Relaxed structures: Pbca HfO2(011) on R-3m RbHoSe2(10-14)

2 cells of HfO2(011) on 3 of RbHoSe2(10-14), with [100] along [3-2-1-1]; the film is strained by +1.7% and +0.7% in the plane and −0.7% along its normal. The learned potential PET-MAD placed the film on the substrate, for up to three pairs of terminations. DFT then relaxed up to 6 Å on each side of the interface, with the rest of the substrate held and the rest of the film rigid, and the same atoms of each slab alone.

The interface (64 Hf, 18 Ho, 128 O, 18 Rb and 36 Se atoms), relaxed in r2SCAN+rVV10:
264
Lattice="4.1762 9.2543 0 -8.3524 9.2543 0 0 0 50.4" pbc="T T F"
Se 0.002 2.468 7.396
Rb -6.259 8.978 7.385
Rb -2.083 8.978 7.385
Rb 2.094 8.978 7.385
Se -4.175 11.723 7.396
Se 0.001 11.723 7.396
Se -4.177 6.285 7.845
Se 0 6.285 7.845
Se -4.177 15.54 7.845
Ho -2.09 4.283 7.882
Ho -6.266 13.538 7.882
Ho -2.09 13.538 7.882
Se -2.089 4.351 10.642
Se -6.265 13.605 10.642
Se -2.089 13.605 10.642
Rb 0.001 1.654 10.711
Ho -4.178 6.362 10.729
Ho -0.002 6.362 10.729
Rb -4.176 10.908 10.711
Rb 0.001 10.908 10.711
Ho -4.178 15.617 10.729
Se -6.265 8.289 10.937
Se -2.089 8.289 10.937
Se 2.087 8.289 10.937
Se -4.176 6.275 13.639
Se 0 6.275 13.639
Se -4.176 15.529 13.639
Rb -2.088 3.601 13.859
Ho -6.264 8.228 13.859
Ho -2.088 8.228 13.859
Ho 2.088 8.228 13.859
Rb -6.264 12.855 13.859
Rb -2.088 12.855 13.859
Se 0 0.926 14.079
Se -4.176 10.18 14.079
Se 0 10.18 14.079
Se -6.264 8.159 16.726
Se -2.088 8.159 16.726
Se 2.088 8.159 16.726
Ho 0 0.858 16.946
Rb -4.176 5.485 16.946
Rb 0 5.485 16.946
Ho -4.176 10.112 16.946
Ho 0 10.112 16.946
Rb -4.176 14.739 16.946
Se -2.088 2.811 17.166
Se -6.264 12.065 17.166
Se -2.088 12.065 17.166
Se -4.152 10.047 19.796
Se 0.036 10.051 19.776
Se -0.055 0.822 19.872
Rb -2.076 7.348 19.887
Rb 2.149 7.334 20.036
Ho -6.273 11.916 19.981
Ho -2 12.053 20.011
Ho -2.157 2.828 20.077
Rb -6.297 7.401 20.125
Se -4.194 13.864 20.184
Se 0.033 4.635 20.334
Se -4.172 4.759 20.275
Se -1.867 11.984 22.829
Rb 0.121 9.134 22.893
Se -2.051 6.641 23.043
Ho -4.058 13.697 22.993
Rb -3.859 9.342 23.05
Se -6.252 11.825 23.104
Se -2.318 2.909 23.197
Ho 0.056 4.725 23.213
Se 2.259 6.487 23.328
Se -2.371 15.965 23.408
Rb 3.857 9.468 23.516
Ho -4.375 4.953 23.821
O -3.547 13.604 25.135
O -5.362 9.171 25.186
O -0.537 4.984 25.298
O 1.442 9.601 25.296
Hf -1.73 6.664 25.67
Hf -6.006 10.981 25.728
Hf 0.421 11.249 25.669
Hf -3.873 15.579 25.73
O -3.785 6.154 25.757
O -0.701 13.164 25.796
O -1.617 10.827 25.909
O 0.346 1.514 26.042
O -2.775 8.43 26.047
O -4.525 17.515 26.142
O 2.537 6.115 26.252
O -6.663 12.884 26.275
O -0.342 7.933 26.374
O -2.471 3.339 26.477
Hf 1.73 7.987 26.508
Hf -0.367 3.388 26.583
Hf -4.696 8.015 26.646
Hf -2.588 12.553 26.616
O -4.332 11.408 26.769
O -2.229 16.028 26.78
Hf -3.763 4.779 27.45
Hf -1.676 9.425 27.465
O -1.935 5.881 27.562
O -6.064 9.58 27.611
O 0.201 10.562 27.577
O -3.904 14.159 27.625
Hf -8.133 9.453 27.767
Hf -6.02 14.1 27.828
O -0.772 2.065 28.221
O 1.274 6.714 28.246
O 2.314 9.028 28.231
O 0.221 4.406 28.287
O -3.642 8.893 28.338
O -1.491 13.473 28.267
O -4.577 6.531 28.455
O -2.51 11.181 28.457
O -4.024 16.769 28.729
Hf -4.607 10.758 28.783
O -6.115 12.138 28.785
Hf -2.508 15.364 28.766
O -2.984 3.717 29.075
Hf -0.615 6.23 29.113
O -0.894 8.344 29.059
Hf 1.487 10.86 29.114
Hf 2.49 7.559 29.831
O -7.715 10.03 29.822
O -5.598 14.69 29.837
Hf 0.405 2.912 29.852
Hf -3.908 7.681 30.137
Hf -1.813 12.307 30.143
O -2.406 6.304 30.229
O -0.318 10.925 30.222
O -6.023 7.233 30.439
O -3.929 11.862 30.45
O -5.038 9.548 30.559
O -2.95 14.175 30.559
O -0.46 4.751 30.655
O 1.628 9.378 30.655
O -1.539 2.462 30.765
O 0.549 7.089 30.765
O -2.571 9.153 31.005
O -0.483 13.78 31.005
Hf -2.607 4.338 31.062
Hf -0.519 8.965 31.062
Hf -6.95 8.977 31.388
O -6.624 12.347 31.368
Hf -4.862 13.604 31.388
O -4.536 16.974 31.368
O -4.173 7.066 32.142
Hf -3.848 10.433 32.12
O -2.085 11.693 32.142
Hf -1.76 15.06 32.12
Hf 0.166 5.825 32.449
Hf 2.254 10.452 32.449
O 0.127 1.007 32.501
O 2.215 5.635 32.501
O -0.904 7.704 32.748
O 1.184 12.331 32.748
O -1.981 5.412 32.852
O 0.107 10.04 32.852
O -5.76 9.864 32.95
O -3.672 14.491 32.95
O -4.757 12.187 33.06
O -2.669 16.814 33.06
O -0.045 3.851 33.299
O 2.043 8.478 33.299
Hf -6.881 11.721 33.355
Hf -4.793 16.349 33.355
Hf -2.83 7.213 33.679
O -3.058 9.359 33.663
Hf -0.742 11.84 33.679
O -0.97 13.986 33.663
Hf -1.855 3.944 34.42
O 0.462 6.423 34.436
Hf 0.234 8.571 34.42
O 2.55 11.05 34.436
Hf -6.159 8.682 34.744
Hf -4.071 13.309 34.744
O -4.64 7.305 34.799
O -2.552 11.932 34.799
O -6.197 12.846 35.038
O -4.108 17.473 35.038
O -7.281 10.542 35.148
O -5.193 15.169 35.148
O -2.703 5.745 35.245
O -0.615 10.372 35.245
O -1.694 8.083 35.354
O 0.394 12.71 35.354
O -4.814 10.147 35.594
O -2.726 14.774 35.594
Hf -2.761 9.959 35.651
Hf -0.673 14.586 35.651
O -0.515 4.087 35.957
Hf 1.247 5.344 35.977
O 1.573 8.714 35.957
Hf 3.335 9.971 35.977
O -6.416 8.06 36.731
Hf -6.091 11.427 36.709
O -4.328 12.687 36.731
Hf -4.003 16.054 36.709
Hf -2.077 6.819 37.038
Hf 0.011 11.446 37.038
O -0.028 6.628 37.09
O 2.061 11.256 37.09
O -3.147 8.698 37.337
O -1.059 13.325 37.337
O -4.224 6.407 37.441
O -2.136 11.034 37.441
O 0.349 1.603 37.539
O 2.437 6.23 37.539
O 1.353 3.927 37.649
O 3.441 8.554 37.649
O -2.275 4.862 37.867
O -0.187 9.49 37.867
Hf -0.783 3.473 37.959
Hf 1.305 8.1 37.959
Hf -5.099 8.253 38.273
O -5.346 10.366 38.285
Hf -3.011 12.88 38.273
O -3.258 14.993 38.285
Hf -4.095 4.923 38.961
O -1.658 7.466 39.026
Hf -2.007 9.55 38.961
O 0.43 12.093 39.026
Hf -0.102 0.384 39.304
Hf 1.986 5.011 39.304
O -6.925 8.243 39.344
O -4.837 12.87 39.344
O -0.095 4.631 39.617
O 1.993 9.258 39.617
O -1.001 2.269 39.794
O 1.087 6.896 39.794
O -4.885 6.76 39.869
O -3.902 9.091 39.88
O -2.797 11.387 39.869
O -1.814 13.718 39.88
Hf -4.832 10.962 40.348
Hf -2.744 15.589 40.348
O -2.749 5.303 40.474
O -0.661 9.93 40.474
O -6.939 10.785 40.52
O -4.851 15.412 40.52
Hf -0.867 6.397 40.642
Hf 1.221 11.024 40.642
O 1.737 4.344 41.307
O 3.825 8.971 41.307
Hf -0.034 3.21 41.53
Hf 2.054 7.837 41.53
Hf -4.304 7.755 41.631
Hf -2.216 12.382 41.631
O -2.236 7.905 41.674
O -0.148 12.532 41.674
O -6.396 7.575 41.934
O -4.308 12.202 41.934
O -1.937 2.748 42.092
O 0.151 7.375 42.092
O -4.995 9.667 42.078
O -2.907 14.295 42.078
O -0.91 4.986 42.224
Hf -7.022 9.598 42.193
O 1.178 9.614 42.224
Hf -4.934 14.225 42.193
Hf -2.939 4.606 42.293
Hf -0.851 9.233 42.293
O -3.985 6.184 42.854
O -1.897 10.812 42.854
O 0.664 2.017 42.986
O 2.752 6.644 42.986

The strained slab of Pbca HfO2(011) alone (64 Hf and 128 O atoms), relaxed in r2SCAN+rVV10:
192
Lattice="4.1762 9.2543 0 -8.3524 9.2543 0 0 0 32" pbc="T T F"
O -5.34 9.136 7.076
O -3.252 13.763 7.076
O -0.704 4.955 7.198
O 1.385 9.582 7.198
Hf -1.737 6.545 7.745
Hf 0.351 11.172 7.745
O -3.764 6.165 7.831
O -1.676 10.792 7.831
Hf -6.009 10.807 7.861
Hf -3.921 15.434 7.861
O 0.318 1.479 7.976
O 2.406 6.106 7.976
O -2.741 8.407 7.955
O -0.653 13.034 7.955
O -6.639 12.83 8.137
O -4.551 17.457 8.137
O -2.446 3.235 8.395
Hf -0.373 3.397 8.43
O -0.358 7.862 8.395
Hf 1.715 8.024 8.43
Hf -4.638 7.944 8.526
Hf -2.55 12.571 8.526
O -4.321 11.437 8.748
O -2.233 16.064 8.748
Hf -3.807 4.754 9.404
Hf -1.719 9.381 9.404
O -6.086 9.628 9.54
O -3.998 14.255 9.54
O -1.925 5.85 9.571
O 0.163 10.477 9.571
Hf -8.195 9.45 9.704
Hf -6.107 14.077 9.704
O -0.77 2.07 10.168
O 0.208 4.402 10.186
O 1.318 6.698 10.168
O 2.296 9.029 10.186
O -3.671 8.882 10.258
O -1.583 13.508 10.258
O -4.576 6.517 10.435
O -2.487 11.145 10.435
Hf -4.57 10.77 10.749
O -6.105 12.157 10.707
Hf -2.482 15.397 10.749
O -4.017 16.784 10.707
O -3.01 3.694 11.026
O -0.922 8.321 11.026
Hf -0.585 6.236 11.08
Hf 1.503 10.863 11.08
Hf 0.417 2.906 11.777
Hf 2.506 7.533 11.777
O -7.697 10.039 11.767
O -5.608 14.666 11.767
Hf -3.89 7.678 12.089
Hf -1.802 12.305 12.089
O -2.395 6.297 12.187
O -0.307 10.924 12.187
O -6.014 7.242 12.401
O -3.925 11.869 12.401
O -5.033 9.549 12.508
O -2.945 14.177 12.508
O -0.455 4.753 12.604
O 1.633 9.38 12.604
O -1.534 2.463 12.713
O 0.554 7.09 12.713
Hf -2.602 4.339 13.011
Hf -0.514 8.966 13.011
O -2.566 9.154 12.954
O -0.478 13.781 12.954
Hf -6.945 8.978 13.337
O -6.619 12.348 13.317
Hf -4.857 13.605 13.337
O -4.531 16.975 13.317
O -4.168 7.067 14.091
Hf -3.843 10.434 14.069
O -2.08 11.694 14.091
Hf -1.755 15.061 14.069
Hf 0.171 5.827 14.398
Hf 2.259 10.454 14.398
O 0.132 1.009 14.45
O 2.22 5.636 14.45
O -0.899 7.705 14.697
O 1.189 12.332 14.697
O -1.976 5.414 14.801
O 0.112 10.041 14.801
O -5.755 9.865 14.899
O -3.667 14.492 14.899
O -4.752 12.188 15.009
O -2.664 16.815 15.009
O -0.04 3.852 15.248
O 2.048 8.479 15.248
Hf -6.876 11.723 15.304
Hf -4.788 16.35 15.304
Hf -2.825 7.214 15.629
O -3.053 9.36 15.612
Hf -0.737 11.841 15.629
O -0.965 13.987 15.612
O -1.621 1.798 16.385
Hf -1.849 3.946 16.369
O 0.467 6.425 16.385
Hf 0.239 8.573 16.369
O -4.635 7.306 16.748
Hf -6.154 8.684 16.693
O -2.547 11.934 16.748
Hf -4.066 13.311 16.693
O -6.191 12.847 16.987
O -4.103 17.474 16.987
O -7.276 10.543 17.097
O -5.188 15.171 17.097
O -2.698 5.747 17.194
O -0.61 10.374 17.194
O -1.689 8.085 17.303
O 0.399 12.712 17.303
O -4.809 10.148 17.543
O -2.721 14.775 17.543
Hf -2.756 9.96 17.6
Hf -0.668 14.587 17.6
O -0.51 4.088 17.906
Hf 1.252 5.345 17.926
O 1.578 8.715 17.906
Hf 3.34 9.972 17.926
O -6.411 8.061 18.68
Hf -6.086 11.428 18.658
O -4.323 12.688 18.68
Hf -3.998 16.055 18.658
O -0.023 6.63 19.04
Hf -2.072 6.821 18.987
O 2.065 11.257 19.04
Hf 0.016 11.448 18.987
O -3.142 8.699 19.286
O -1.054 13.326 19.286
O -4.219 6.408 19.39
O -2.131 11.035 19.39
O 0.354 1.605 19.488
O 2.442 6.232 19.488
O 1.358 3.928 19.598
O 3.446 8.555 19.598
O -2.27 4.864 19.816
O -0.182 9.491 19.816
Hf -0.778 3.475 19.908
Hf 1.31 8.102 19.908
Hf -5.094 8.255 20.222
O -5.341 10.367 20.234
Hf -3.006 12.882 20.222
O -3.253 14.995 20.234
Hf -4.09 4.924 20.91
Hf -2.002 9.552 20.91
O -1.653 7.467 20.975
O 0.435 12.094 20.975
Hf -0.097 0.386 21.253
Hf 1.991 5.013 21.253
O -6.92 8.244 21.294
O -4.832 12.871 21.294
O -0.09 4.632 21.566
O 1.998 9.259 21.566
O -0.996 2.271 21.743
O 1.092 6.898 21.743
O -4.88 6.761 21.818
O -3.897 9.092 21.829
O -2.792 11.388 21.818
O -1.809 13.719 21.829
Hf -4.827 10.963 22.297
Hf -2.739 15.591 22.297
O -2.744 5.304 22.423
O -0.656 9.932 22.423
O -6.934 10.786 22.469
O -4.846 15.413 22.469
Hf -0.862 6.398 22.59
Hf 1.226 11.025 22.59
O 1.742 4.345 23.256
O 3.83 8.972 23.256
Hf -0.029 3.212 23.479
Hf 2.059 7.839 23.479
Hf -4.299 7.756 23.58
O -2.231 7.906 23.623
Hf -2.211 12.383 23.58
O -0.143 12.533 23.623
O -6.391 7.576 23.883
O -4.303 12.203 23.883
O -1.932 2.749 24.041
O 0.156 7.376 24.041
O -4.99 9.669 24.027
O -2.902 14.296 24.027
Hf -7.017 9.599 24.142
Hf -4.928 14.226 24.142
Hf -2.934 4.608 24.242
O -0.905 4.988 24.173
Hf -0.846 9.235 24.242
O 1.183 9.615 24.173
O -3.98 6.186 24.803
O -1.891 10.813 24.803
O 0.669 2.018 24.935
O 2.757 6.646 24.935
